Relaxed surfaces of Mg2Ti7O15 (P21/m)

Miller indices refer to the conventional cell with roughly a = 5.2 Å, b = 10.0 Å, c = 10.6 Å, beta = 96.1°. A slab's termination, or an adsorbate's site, needn't be the most stable one. Unless it was free, the lattice is the bulk crystal's, which may come from another functional.

A (001) slab with C added as an adsorbate (CMg4O30Ti14, net moment 1.8 μB), relaxed in RPBE with the first 32 atoms held:
49
Lattice="5.2947 0 0 0 10.2099 0 0 0 24.0428" pbc="T T F"
O 0.071 5.664 6.182
O 0.071 9.651 6.182
O 4.653 2.552 6.474
Mg 4.407 7.657 6.616
Ti 4.036 0.684 6.865
Ti 4.036 4.421 6.865
O 2.984 6.217 6.865
O 2.984 9.098 6.865
O 2.174 1.207 7.348
O 2.174 3.898 7.348
Ti 1.383 5.776 7.586
Ti 1.383 9.539 7.586
Ti 0.865 2.552 7.881
O 0.642 7.657 7.949
O 5.04 0.765 8.421
O 5.04 4.34 8.421
O 1.674 5.751 9.602
O 1.674 9.564 9.602
O 0.893 2.552 9.947
Mg 0.59 7.657 10.028
Ti 0.066 0.661 10.408
Ti 0.066 4.444 10.408
O 4.498 6.25 10.53
O 4.498 9.065 10.53
O 3.71 1.145 11.013
O 3.71 3.96 11.013
Ti 2.848 5.766 11.135
Ti 2.848 9.549 11.135
Mg 2.324 2.552 11.515
O 2.021 7.657 11.596
O 1.24 0.646 11.941
O 1.24 4.459 11.941
O 3.185 5.863 13.094
O 3.112 9.493 13.156
O 2.263 2.549 13.544
Ti 2.03 7.726 13.71
Ti 1.56 0.719 13.979
Ti 1.513 4.44 14.021
O 0.75 6.281 14.106
O 0.752 9.019 14.222
Ti 4.181 5.738 14.621
O 5.228 1.145 14.671
O 5.247 3.962 14.776
Ti 4.191 9.603 14.791
Mg 3.771 2.574 14.967
O 2.794 4.468 15.349
C 3.538 7.536 15.27
O 2.81 0.698 15.358
O 3.853 8.416 16.233
